Relaxed point defects in La2Mo3O12 (C2/c)

Each is one defect in a periodic cell, named by the atoms that it adds and removes. Nearby atoms may have rearranged, and its site needn't be the most stable one. Unless it was free, the lattice is the bulk crystal's, which may come from another functional.

One O vacancy (La12Mo18O71, charge -2), loosely relaxed in r2SCAN:
101
Lattice="0 11.9087 0 3.7713 0 -11.4285 -11.3906 5.9543 -0.0007" pbc="T T T"
O 3.121 3.328 -10.978
O -0.619 9.295 -10.958
O -5.18 12.449 -10.972
O -4.447 15.244 -10.977
O -1.368 6.511 -10.915
O 2.405 12.475 -10.899
Mo 0.9 1.539 -10.59
Mo -2.879 7.489 -10.559
Mo -6.672 13.402 -10.557
La 0.905 7.427 -10.362
La -2.904 13.406 -10.446
O 3.231 6.527 -10.304
O -4.355 6.579 -10.254
O -0.574 12.51 -10.349
La -6.702 7.474 -10.245
O -1.456 3.577 -10.108
O -5.178 9.489 -10.038
O 2.349 9.472 -10.041
O 1.095 2.393 -9.071
O -2.622 8.353 -9.057
O -7.199 5.407 -8.977
O -3.349 11.492 -9.018
O -6.429 14.24 -9.032
O 0.395 5.449 -8.946
Mo -1.018 4.489 -8.607
Mo 2.802 10.409 -8.555
Mo -4.729 10.494 -8.614
O -6.087 11.549 -8.314
O -2.315 5.591 -8.22
O 1.476 11.489 -8.223
O -3.197 14.339 -8.173
O -7.143 8.204 -8.087
O 0.644 8.223 -8.073
O -0.711 3.526 -7.125
O -4.335 9.63 -7.097
O -8.202 15.421 -7.064
O -1.386 12.635 -6.929
La 0.958 1.549 -6.733
La -3.034 7.435 -6.722
La -6.657 13.322 -6.697
Mo -2.86 13.528 -6.643
O -5.174 7.003 -6.486
O -9.035 12.632 -6.53
Mo 0.862 7.567 -6.443
Mo -6.932 7.75 -6.339
O -4.28 12.49 -6.267
O -5.139 15.237 -6.156
O 1.955 3.671 -6.147
O -8.325 6.491 -6.123
O -1.223 9.092 -6.143
O -0.438 6.393 -6.009
O -6.782 11.279 -5.457
O -2.566 2.708 -5.273
O 0.517 11.378 -5.252
O -3.221 5.395 -5.207
O 1.181 8.752 -5.152
Mo -7.946 9.785 -5.161
Mo -4.764 4.467 -4.866
O -6.148 8.792 -4.867
Mo -0.847 10.266 -4.856
La -1.003 4.398 -4.697
La -4.647 10.509 -4.652
O -2.285 11.239 -4.681
La -8.561 16.471 -4.696
O -6.246 5.356 -4.553
O -7.106 14.366 -4.355
O 0.39 2.371 -4.314
O -3.143 8.397 -4.257
O -8.452 9.529 -3.396
O -4.517 3.633 -3.327
O -1.444 6.343 -3.192
O -9.15 6.412 -3.17
O -0.636 9.579 -3.236
O -5.316 12.437 -3.239
Mo -6.681 13.45 -2.866
Mo 0.902 1.515 -2.808
Mo -2.782 7.41 -2.812
O -4.188 6.423 -2.49
O -8.037 12.425 -2.503
O -1.258 3.599 -2.369
O -0.442 12.398 -2.393
O -8.816 15.558 -2.356
O -4.998 9.593 -2.314
O -6.253 14.383 -1.372
O -10.072 8.397 -1.318
O -2.389 8.351 -1.323
La -8.525 10.379 -1.211
O -10.867 11.283 -1.169
O -7.078 5.403 -1.101
O -3.248 11.333 -1.148
La -4.765 4.518 -1.046
La -0.94 10.447 -0.98
Mo -0.972 4.453 -0.854
Mo -4.741 10.444 -0.816
Mo -8.563 16.393 -0.832
O -3.225 2.675 -0.458
O -10.056 5.444 -0.452
O -2.465 5.447 -0.502
O -6.266 11.41 -0.531
O -6.996 8.61 -0.439
O -10.802 14.556 -0.404

One O vacancy (La12Mo18O71, charge -1, atomic moments summing to 0.9 μB), loosely relaxed in r2SCAN:
101
Lattice="0 11.9087 0 3.7713 0 -11.4285 -11.3906 5.9543 -0.0007" pbc="T T T"
O -5.062 12.354 -11.177
O -0.715 9.33 -10.981
O -4.475 15.201 -11.009
O 3.499 3.597 -10.858
O -1.469 6.498 -10.917
O 2.44 12.443 -10.947
Mo -6.766 13.119 -10.896
Mo 0.883 1.431 -10.604
Mo -2.946 7.487 -10.581
O 2.897 6.454 -10.352
La -6.709 7.445 -10.407
La 0.777 7.468 -10.378
La -2.956 13.366 -10.42
O -4.405 6.544 -10.308
O -0.623 12.465 -10.3
O -1.416 3.519 -10.053
O 2.357 9.498 -10.091
O -5.104 9.386 -10.049
O -6.621 13.783 -9.18
O 1.182 2.284 -9.092
O -7.195 5.447 -8.995
O -2.653 8.3 -9.04
O -3.405 11.445 -8.964
O 0.306 5.498 -8.92
Mo -4.682 10.323 -8.567
Mo 2.829 10.398 -8.602
Mo -1.021 4.437 -8.544
O -2.375 5.469 -8.156
O -6.077 11.262 -8.157
O 1.492 11.449 -8.191
O -6.962 8.282 -8.117
O 0.601 8.309 -8.06
O -3.132 14.309 -8.097
O -0.54 3.513 -7.073
O -8.102 15.426 -7.119
O -4.255 9.439 -7.043
O -9 12.535 -6.889
La -6.639 13.341 -6.922
La 0.912 1.469 -6.757
O -5.206 6.615 -6.805
O -1.426 12.614 -6.78
La -2.844 7.4 -6.714
Mo -6.694 7.506 -6.562
Mo 0.917 7.464 -6.551
Mo -2.888 13.552 -6.524
O -8.136 6.467 -6.188
O -8.906 9.192 -6.18
O -4.307 12.464 -6.198
O -4.997 15.09 -6.151
O -0.546 6.445 -6.132
O -1.278 9.198 -6.117
O 1.307 8.605 -5.267
O -6.374 8.686 -5.286
O -7.051 11.368 -5.285
O -2.486 2.772 -5.21
O -3.252 5.417 -5.224
O 0.545 11.376 -5.243
Mo -8.49 10.334 -4.897
Mo -4.657 4.337 -4.85
Mo -0.92 10.364 -4.846
La -4.75 10.469 -4.718
La -8.509 16.344 -4.708
O -6.156 5.212 -4.608
O 1.44 5.323 -4.637
O -2.399 11.262 -4.562
La -0.873 4.598 -4.459
O -3.387 8.423 -4.373
O -7.039 14.312 -4.359
O 0.48 2.456 -4.237
O -8.261 9.52 -3.354
O -4.346 3.605 -3.273
O -9.069 6.362 -3.28
O -1.674 6.536 -3.273
O -0.64 9.553 -3.315
O -5.295 12.339 -3.233
Mo -6.675 13.354 -2.881
Mo -10.416 7.382 -2.839
Mo -3.032 7.529 -2.84
O -8.041 12.312 -2.573
O -4.37 6.479 -2.478
O -0.411 12.343 -2.476
O -4.963 9.573 -2.395
O -8.808 15.499 -2.414
O -0.141 4.702 -2.006
O -2.54 8.456 -1.367
O -6.27 14.3 -1.401
O -9.984 8.266 -1.34
O -7.083 5.339 -1.139
La -8.608 10.399 -1.073
O -3.267 11.369 -1.094
La -4.722 4.483 -0.999
La -0.943 10.381 -1.022
Mo -4.761 10.447 -0.874
Mo -8.56 16.332 -0.88
O -6.281 11.388 -0.581
O -10.88 14.391 -0.642
O -10.067 5.385 -0.527
O -2.609 5.503 -0.501
O -7.041 8.602 -0.476
O -3.18 2.596 -0.441
Mo -0.769 5.025 -0.328

One O vacancy (La12Mo18O71, charge +1, atomic moments summing to 0.9 μB), loosely relaxed in r2SCAN:
101
Lattice="0 11.9087 0 3.7713 0 -11.4285 -11.3906 5.9543 -0.0007" pbc="T T T"
O 3.089 3.181 -11
O -1.383 6.475 -10.976
O -0.638 9.221 -11.007
O -5.19 12.446 -10.907
O 2.42 12.451 -10.898
O -4.414 15.174 -10.915
Mo 0.994 1.642 -10.586
Mo -2.844 7.496 -10.564
Mo -6.634 13.488 -10.544
La -6.652 7.373 -10.39
La 0.924 7.441 -10.402
La -2.836 13.389 -10.377
O -4.315 6.591 -10.258
O 3.269 6.638 -10.329
O -0.464 12.625 -10.277
O -1.423 3.578 -10.088
O -5.224 9.462 -9.998
O 2.346 9.532 -9.993
O 1.229 2.441 -9.032
O -7.006 5.305 -8.998
O 0.391 5.509 -8.955
O -2.551 8.336 -9.047
O -6.398 14.261 -8.98
O -3.449 11.487 -8.924
Mo -0.983 4.498 -8.608
Mo -4.774 10.42 -8.534
Mo -8.43 16.346 -8.531
O -2.316 5.553 -8.218
O 0.575 8.293 -8.111
O -6.16 11.401 -8.148
O -3.175 14.242 -8.055
O -6.781 7.925 -8.017
O 1.82 11.612 -7.984
O -0.593 3.525 -7.129
O -4.321 9.502 -7.054
O -8.137 15.355 -7.061
O -1.421 12.394 -6.985
O -8.968 12.567 -6.903
La 0.757 1.484 -6.8
La -2.726 7.499 -6.759
La -6.667 13.358 -6.719
Mo 0.937 7.478 -6.599
Mo -2.868 13.333 -6.585
O -4.918 6.702 -6.328
Mo -6.699 7.513 -6.322
O -5.248 15.48 -6.268
O -0.494 6.442 -6.168
O -1.256 9.3 -6.162
O -4.417 12.457 -6.173
O -8.563 8.393 -5.974
O -6.984 5.753 -5.56
O -2.429 2.512 -5.297
Mo -4.976 4.987 -5.318
O -3.184 5.259 -5.256
O 1.252 8.585 -5.259
O -7.096 11.243 -5.28
O 0.577 11.393 -5.228
O 1.544 4.735 -5.107
O -6.297 8.772 -5.056
Mo -8.289 9.953 -4.901
Mo -0.921 10.427 -4.858
La -0.957 4.416 -4.695
La -4.682 10.462 -4.632
O -2.38 11.386 -4.626
La -8.62 16.238 -4.576
O -7.148 14.231 -4.374
O 0.494 2.351 -4.313
O -3.159 8.45 -4.315
O -5.42 4.559 -3.668
O -1.396 6.429 -3.284
O -0.672 9.596 -3.328
O -9.081 6.359 -3.245
O -8.23 9.592 -3.202
O -5.393 12.342 -3.23
Mo -10.447 7.375 -2.844
Mo -2.696 7.506 -2.849
Mo -6.737 13.377 -2.836
O -0.423 12.318 -2.463
O -1.359 3.605 -2.422
O -4.069 6.526 -2.446
O -5.049 9.574 -2.37
O -8.086 12.384 -2.372
O -8.794 15.412 -2.328
O -10.038 8.345 -1.381
O -6.182 14.375 -1.438
O -2.289 8.4 -1.33
La -4.793 4.579 -1.142
O -7.132 5.309 -1.09
O -10.936 11.184 -1.12
O -3.302 11.295 -1.131
La -0.966 10.46 -0.976
Mo -1.04 4.352 -0.856
La -8.576 10.446 -0.937
Mo -4.779 10.39 -0.842
Mo -8.58 16.277 -0.8
O -3.203 2.756 -0.471
O -10.023 5.43 -0.491
O -2.448 5.425 -0.47
O -7.004 8.638 -0.415
O -6.243 11.405 -0.44
O -10.717 14.677 -0.382

One O vacancy (La12Mo18O71, charge +2), loosely relaxed in HSE06:
101
Lattice="0 11.9087 0 3.7713 0 -11.4285 -11.3906 5.9543 -0.0007" pbc="T T T"
O 3.575 6.063 -11.151
O -5.099 12.295 -11.177
O 2.419 0.66 -10.993
O -0.649 9.327 -11.026
O -4.778 14.825 -10.984
O -1.441 6.481 -10.899
Mo -6.519 13.34 -10.904
O 3.261 3.409 -10.708
Mo 1.064 1.739 -10.629
O -0.434 12.797 -10.626
Mo -2.893 7.449 -10.484
La 0.748 7.574 -10.36
La -2.833 13.371 -10.389
La -6.614 7.411 -10.341
O -1.328 3.54 -10.056
O -4.359 6.578 -10.138
O 2.336 9.492 -10.1
O -5.14 9.46 -10.037
O -6.743 13.857 -9.285
O 1.248 2.315 -9.017
O -7.275 5.443 -9.023
O 0.403 5.538 -8.953
O -2.522 8.297 -9.016
O -3.411 11.463 -9.009
Mo -0.931 4.504 -8.577
Mo -4.718 10.411 -8.579
Mo 2.787 10.386 -8.599
O -2.278 5.513 -8.198
O -6.069 11.398 -8.177
O 1.486 11.428 -8.161
O -6.968 8.269 -8.106
O 0.651 8.336 -8.078
O -3.213 14.271 -8.132
O -8.093 15.411 -7.154
O -0.506 3.579 -7.114
O -4.278 9.496 -7.108
O -1.447 12.641 -6.868
O -5.233 6.634 -6.79
O -9.02 12.567 -6.848
La -6.666 13.332 -6.753
La 0.913 1.458 -6.696
La -2.876 7.415 -6.708
Mo -6.701 7.523 -6.553
Mo 0.912 7.509 -6.555
Mo -2.915 13.522 -6.58
O -8.141 6.501 -6.16
O -0.531 6.478 -6.177
O -4.329 12.462 -6.196
O -8.937 9.23 -6.136
O -1.28 9.16 -6.099
O -5.077 15.098 -6.094
O -2.503 2.758 -5.313
O 1.299 8.636 -5.285
O -6.357 8.712 -5.32
O 0.513 11.368 -5.253
O -3.283 5.407 -5.247
O -7.088 11.38 -5.243
Mo -0.927 10.343 -4.863
Mo -8.529 10.351 -4.867
Mo -4.689 4.351 -4.837
La -0.941 4.558 -4.662
La -4.748 10.46 -4.72
La -8.539 16.398 -4.715
O -6.168 5.212 -4.556
O 1.406 5.301 -4.572
O -2.389 11.241 -4.622
O -3.369 8.394 -4.323
O -7.107 14.287 -4.306
O 0.449 2.472 -4.221
O -4.36 3.617 -3.282
O -9.115 6.426 -3.266
O -1.615 6.465 -3.27
O -8.279 9.513 -3.348
O -0.663 9.593 -3.311
O -5.323 12.363 -3.229
Mo -2.951 7.466 -2.852
Mo -10.413 7.462 -2.807
Mo -6.682 13.354 -2.848
O -8.001 12.298 -2.48
O -4.279 6.437 -2.444
O -5.114 9.582 -2.394
O -0.361 12.414 -2.39
O -8.878 15.536 -2.394
O -0.664 4.28 -1.947
O -2.502 8.401 -1.388
O -6.284 14.319 -1.372
O -9.958 8.342 -1.305
O -3.271 11.286 -1.266
La -8.361 10.267 -1.079
La -1.013 10.444 -1.072
La -4.824 4.515 -1.046
Mo -4.739 10.421 -0.922
O -7.198 5.11 -0.833
Mo -8.684 16.138 -0.79
O -10.872 14.478 -0.642
O -6.2 11.388 -0.5
O -2.772 3.077 -0.435
Mo -1.195 4.576 -0.36
O -6.977 8.535 -0.389
O -10.054 17.207 -0.422
O -2.701 5.561 -0.293

One O vacancy (La12Mo18O71, charge +1, atomic moments summing to 0.9 μB), loosely relaxed in HSE06:
101
Lattice="0 11.9087 0 3.7713 0 -11.4285 -11.3906 5.9543 -0.0007" pbc="T T T"
O -4.924 12.268 -11.111
O 2.43 0.647 -11.003
O -0.668 9.281 -11.007
O -1.477 6.467 -10.928
O -4.733 14.817 -10.869
O 3.233 3.495 -10.832
Mo -6.27 13.526 -10.834
Mo 0.99 1.642 -10.614
Mo -2.905 7.473 -10.495
La -6.672 7.467 -10.382
O -0.465 12.616 -10.446
La -2.809 13.299 -10.374
La 0.725 7.563 -10.338
O -4.383 6.632 -10.164
O 2.311 9.487 -10.092
O -1.376 3.532 -10.019
O -5.14 9.457 -10.021
O -6.883 13.754 -9.252
O -7.26 5.427 -9.066
O 1.229 2.345 -9.038
O -2.511 8.272 -8.999
O 0.331 5.564 -8.924
O -3.36 11.408 -8.933
Mo -0.973 4.49 -8.55
Mo -4.707 10.393 -8.557
Mo 2.793 10.393 -8.613
O -2.335 5.473 -8.153
O 1.499 11.443 -8.172
O -6.977 8.278 -8.113
O 0.627 8.333 -8.062
O -6.041 11.395 -8.137
O -3.235 14.249 -8.103
O -8.092 15.425 -7.164
O -0.527 3.562 -7.093
O -4.295 9.455 -7.089
O -1.442 12.631 -6.853
O -5.244 6.614 -6.808
O -9.035 12.565 -6.845
La 0.91 1.479 -6.738
La -2.885 7.399 -6.696
La -6.685 13.329 -6.74
Mo -6.704 7.518 -6.567
Mo -2.92 13.5 -6.56
Mo 0.895 7.504 -6.545
O -8.146 6.5 -6.192
O -0.552 6.486 -6.157
O -4.35 12.462 -6.176
O -8.935 9.225 -6.13
O -1.302 9.176 -6.096
O -5.123 15.131 -6.102
O -2.537 2.747 -5.296
O 1.293 8.638 -5.287
O -6.357 8.687 -5.318
O 0.511 11.37 -5.271
O -3.307 5.404 -5.209
O -7.098 11.377 -5.249
Mo -8.545 10.358 -4.862
Mo -0.941 10.365 -4.87
Mo -4.734 4.363 -4.829
La -4.762 10.445 -4.716
La -8.551 16.42 -4.737
La -0.964 4.537 -4.636
O 1.387 5.304 -4.573
O -2.41 11.257 -4.626
O -6.2 5.253 -4.548
O 0.446 2.473 -4.259
O -3.389 8.376 -4.325
O -7.109 14.299 -4.313
O -4.442 3.598 -3.287
O -9.108 6.474 -3.304
O -1.585 6.514 -3.272
O -8.278 9.536 -3.347
O -0.679 9.605 -3.326
O -5.322 12.35 -3.259
Mo -6.674 13.349 -2.864
Mo -10.421 7.483 -2.83
Mo -2.944 7.472 -2.843
O -8.006 12.31 -2.506
O -8.868 15.603 -2.461
O -4.221 6.389 -2.404
O -5.071 9.542 -2.409
O -0.356 12.411 -2.432
O -0.779 4.193 -2.13
O -2.492 8.394 -1.374
O -6.276 14.272 -1.374
O -9.983 8.387 -1.332
O -3.27 11.254 -1.229
La -0.959 10.435 -1.052
La -4.829 4.454 -0.996
La -8.397 10.34 -1.038
Mo -4.731 10.373 -0.92
Mo -8.817 16.097 -0.804
O -7.259 4.937 -0.736
O -10.639 14.799 -0.641
Mo -0.989 4.75 -0.504
O -10.016 5.457 -0.495
O -6.174 11.361 -0.54
O -3.049 2.851 -0.435
O -6.984 8.578 -0.388
O -2.587 5.499 -0.218
O -11.271 12.059 -0.18

One O vacancy (La12Mo18O71), loosely relaxed in HSE06:
101
Lattice="0 11.9087 0 3.7713 0 -11.4285 -11.3906 5.9543 -0.0007" pbc="T T T"
O -5.128 12.33 -11.184
O -4.499 15.146 -11.057
O -0.692 9.323 -11.01
O 2.433 12.467 -10.954
O -1.462 6.496 -10.937
O 3.446 3.635 -10.835
Mo -6.74 13.135 -10.847
Mo 0.892 1.457 -10.598
Mo -2.935 7.462 -10.579
O 2.94 6.48 -10.427
La -6.697 7.428 -10.407
La 0.759 7.476 -10.391
La -2.942 13.372 -10.417
O -4.397 6.553 -10.314
O -0.61 12.508 -10.317
O 2.371 9.495 -10.072
O -1.431 3.53 -10.044
O -5.14 9.418 -10.038
O -6.535 13.767 -9.208
O 1.19 2.272 -9.088
O -2.637 8.257 -9.055
O -7.21 5.449 -9.009
O 0.308 5.493 -8.961
O -3.447 11.446 -8.994
Mo -1.003 4.448 -8.558
Mo -4.707 10.343 -8.571
Mo 2.833 10.408 -8.605
O 1.516 11.443 -8.172
O -2.334 5.471 -8.147
O -6.966 8.253 -8.12
O 0.59 8.278 -8.072
O -6.077 11.284 -8.138
O -3.155 14.277 -8.094
O -8.08 15.409 -7.169
O -0.518 3.532 -7.103
O -4.247 9.456 -7.081
O -9.002 12.552 -6.891
La 0.91 1.469 -6.752
O -5.213 6.631 -6.804
O -1.438 12.629 -6.792
La -6.634 13.324 -6.839
La -2.849 7.401 -6.712
Mo -6.691 7.505 -6.569
Mo 0.923 7.47 -6.565
Mo -2.893 13.542 -6.532
O -8.123 6.478 -6.18
O -4.307 12.467 -6.188
O -0.523 6.458 -6.137
O -8.925 9.192 -6.14
O -1.289 9.183 -6.076
O -5.026 15.084 -6.116
O -2.48 2.772 -5.254
O 1.321 8.619 -5.315
O -6.363 8.693 -5.328
O -7.069 11.36 -5.283
O 0.521 11.369 -5.254
O -3.269 5.408 -5.238
Mo -4.665 4.341 -4.85
Mo -8.5 10.336 -4.888
Mo -0.926 10.362 -4.843
La -4.75 10.462 -4.721
La -8.522 16.365 -4.708
O -6.154 5.199 -4.603
O 1.446 5.311 -4.62
O -2.395 11.245 -4.572
La -0.887 4.601 -4.517
O -3.406 8.414 -4.346
O -7.076 14.298 -4.337
O 0.454 2.468 -4.208
O -8.252 9.542 -3.354
O -4.346 3.624 -3.288
O -9.119 6.387 -3.286
O -1.662 6.544 -3.308
O -0.635 9.591 -3.308
O -5.321 12.349 -3.256
Mo -6.675 13.355 -2.874
Mo -10.437 7.407 -2.825
Mo -3 7.517 -2.848
O -4.307 6.469 -2.452
O -8.012 12.316 -2.522
O -4.981 9.613 -2.38
O -0.407 12.374 -2.44
O -8.828 15.524 -2.412
O -0.234 4.697 -1.984
O -2.506 8.437 -1.386
O -6.243 14.291 -1.41
O -9.986 8.29 -1.339
O -7.088 5.298 -1.116
La -8.53 10.36 -1.073
O -3.272 11.356 -1.098
La -4.709 4.472 -1.006
La -0.967 10.414 -1.026
Mo -4.755 10.452 -0.869
Mo -8.564 16.315 -0.881
O -10.899 14.329 -0.591
O -10.064 5.349 -0.508
O -2.574 5.483 -0.484
O -6.266 11.376 -0.545
O -3.16 2.628 -0.408
O -7.027 8.594 -0.441
Mo -0.782 5.003 -0.331

One O vacancy (La12Mo18O71, charge -1, atomic moments summing to 0.9 μB), loosely relaxed in HSE06:
101
Lattice="0 11.9087 0 3.7713 0 -11.4285 -11.3906 5.9543 -0.0007" pbc="T T T"
O -5.05 12.325 -11.14
O -0.703 9.29 -11.007
O 2.426 12.473 -10.955
O -4.453 15.194 -11.038
O -1.475 6.505 -10.933
Mo -6.784 13.127 -10.925
O 3.465 3.607 -10.845
Mo 0.899 1.475 -10.59
Mo -2.925 7.499 -10.573
La -6.693 7.428 -10.413
La 0.782 7.451 -10.38
La -2.985 13.349 -10.418
O 2.925 6.415 -10.35
O -4.377 6.579 -10.304
O -0.595 12.526 -10.307
O -1.438 3.534 -10.051
O 2.336 9.495 -10.075
O -5.11 9.379 -10.024
O -6.58 13.754 -9.17
O 1.202 2.286 -9.076
O -7.207 5.43 -9.031
O 0.283 5.483 -8.956
O -2.616 8.276 -9.036
O -3.389 11.411 -8.966
Mo -1.026 4.435 -8.558
Mo -4.663 10.315 -8.567
Mo 2.832 10.397 -8.613
O 1.524 11.448 -8.184
O -2.359 5.458 -8.14
O -6.986 8.242 -8.126
O 0.565 8.269 -8.064
O -6.037 11.235 -8.127
O -3.143 14.296 -8.099
O -0.528 3.507 -7.116
O -4.231 9.427 -7.065
O -8.1 15.435 -7.15
La -6.629 13.347 -6.991
O -9.027 12.551 -6.893
La 0.913 1.468 -6.762
O -5.219 6.624 -6.826
O -1.428 12.642 -6.799
La -2.848 7.389 -6.713
Mo -6.695 7.499 -6.576
Mo 0.907 7.466 -6.556
Mo -2.884 13.557 -6.538
O -8.12 6.467 -6.181
O -4.279 12.469 -6.207
O -0.538 6.448 -6.121
O -8.927 9.169 -6.127
O -1.292 9.182 -6.086
O -5.006 15.083 -6.128
O 1.312 8.623 -5.311
O -6.357 8.683 -5.334
O -7.079 11.348 -5.301
O 0.518 11.368 -5.264
O -2.478 2.778 -5.246
O -3.276 5.407 -5.243
Mo -4.661 4.33 -4.853
Mo -8.501 10.335 -4.885
Mo -0.925 10.359 -4.849
La -4.76 10.471 -4.736
La -8.518 16.357 -4.709
O -6.148 5.192 -4.612
O 1.435 5.305 -4.624
O -2.394 11.242 -4.579
La -0.888 4.599 -4.48
O -3.41 8.415 -4.354
O -7.058 14.334 -4.316
O 0.44 2.467 -4.192
O -4.332 3.629 -3.281
O -9.116 6.397 -3.301
O -1.701 6.534 -3.302
O -8.238 9.563 -3.347
O -0.636 9.59 -3.315
O -5.308 12.356 -3.275
Mo -6.661 13.366 -2.879
Mo -10.439 7.402 -2.818
Mo -3.031 7.523 -2.845
O -4.35 6.485 -2.454
O -8.003 12.332 -2.533
O -4.981 9.594 -2.401
O -0.407 12.36 -2.439
O -8.828 15.531 -2.416
O -0.239 4.7 -1.978
O -2.52 8.443 -1.392
O -6.234 14.295 -1.409
O -9.985 8.283 -1.337
O -7.099 5.312 -1.139
O -3.28 11.323 -1.086
La -4.731 4.477 -0.998
La -8.567 10.419 -1.037
La -0.942 10.398 -1.014
Mo -4.759 10.415 -0.876
Mo -8.566 16.322 -0.881
O -10.851 14.448 -0.595
O -10.046 5.388 -0.507
O -2.606 5.504 -0.488
O -6.244 11.368 -0.548
O -3.154 2.647 -0.403
O -7.022 8.624 -0.438
Mo -0.806 5.001 -0.31

One interstitial Cu atom (CuLa12Mo18O72, charge +1), loosely relaxed in r2SCAN:
103
Lattice="0 11.9087 0 3.7713 0 -11.4285 -11.3906 5.9543 -0.0007" pbc="T T T"
O 3.165 3.258 -11.056
O -1.331 6.514 -10.955
O -4.426 15.139 -10.975
O 2.495 12.344 -10.918
O -5.118 12.432 -10.932
O -0.553 9.326 -10.833
Mo -2.786 7.533 -10.569
Mo -6.601 13.435 -10.601
Mo 0.9 13.15 -10.538
O 3.318 6.537 -10.382
La -6.642 7.431 -10.417
La 1.004 7.366 -10.42
La -2.831 13.38 -10.389
O -4.283 6.65 -10.339
O 2.515 9.439 -10.054
O -5.163 9.483 -10.068
O -1.393 3.549 -10.039
O -0.507 12.127 -10.02
O 1.18 2.182 -9.09
Cu -0.173 10.331 -9.071
O -6.398 14.259 -9.057
O -2.516 8.318 -9.012
O -3.359 11.424 -8.97
O -7.114 5.497 -8.939
O 0.374 5.541 -8.939
Mo -0.969 4.489 -8.562
Mo -4.744 10.429 -8.591
Mo -8.441 16.348 -8.58
O -2.335 5.492 -8.17
O 0.494 8.55 -8.205
O 1.487 11.349 -8.227
O -6.086 11.48 -8.233
O -6.96 8.317 -8.139
O -3.146 14.233 -8.106
O -0.509 3.54 -7.098
O -4.35 9.489 -7.101
O -8.07 15.443 -7.077
O 2.289 6.779 -7.02
O -1.395 12.502 -6.872
O -5.231 6.631 -6.825
La -6.653 13.374 -6.756
La 0.94 1.449 -6.74
La -2.898 7.426 -6.737
Mo 0.824 7.657 -6.665
Mo -6.713 7.534 -6.582
Mo -2.871 13.42 -6.571
O -8.146 6.46 -6.232
O -0.559 6.562 -6.241
O -8.846 9.136 -6.193
O -1.297 9.253 -6.181
O -4.343 12.413 -6.199
O -5.064 15.143 -6.138
O -2.481 2.66 -5.296
O -6.356 8.68 -5.28
O 1.244 8.713 -5.327
O -7.097 11.379 -5.311
O -3.253 5.41 -5.24
O 0.533 11.398 -5.222
Mo -4.71 4.385 -4.853
Mo -8.507 10.306 -4.907
Mo -0.933 10.378 -4.864
La -0.944 4.497 -4.696
O 1.408 5.269 -4.713
La -4.76 10.436 -4.685
La -8.522 16.402 -4.671
O -6.187 5.29 -4.578
O -2.41 11.279 -4.572
O -7.086 14.326 -4.353
O 0.535 2.437 -4.337
O -3.288 8.374 -4.341
O -4.426 3.583 -3.311
O -9.055 6.427 -3.258
O -0.672 9.541 -3.34
O -8.238 9.568 -3.329
O -5.336 12.342 -3.257
O -1.508 6.411 -3.228
Mo -10.415 7.441 -2.865
Mo -6.676 13.389 -2.865
Mo -2.858 7.447 -2.849
O -4.195 6.405 -2.462
O -8.035 12.372 -2.484
O -0.367 12.358 -2.465
O -1.263 3.609 -2.393
O -8.809 15.509 -2.394
O -4.906 9.573 -2.333
O -9.976 8.374 -1.384
O -6.245 14.332 -1.387
O -2.42 8.366 -1.346
O -10.823 11.272 -1.197
O -7.04 5.279 -1.103
La -0.89 10.404 -1.055
La -4.724 4.428 -1.03
La -8.513 10.436 -1.048
O -3.263 11.353 -1.009
Mo -0.925 4.436 -0.882
Mo -4.73 10.398 -0.798
Mo -8.528 16.292 -0.842
O -9.989 5.405 -0.478
O -2.451 5.36 -0.473
O -6.192 11.43 -0.514
O -10.718 14.565 -0.476
O -6.836 8.733 -0.407
O -3.426 2.337 -0.347
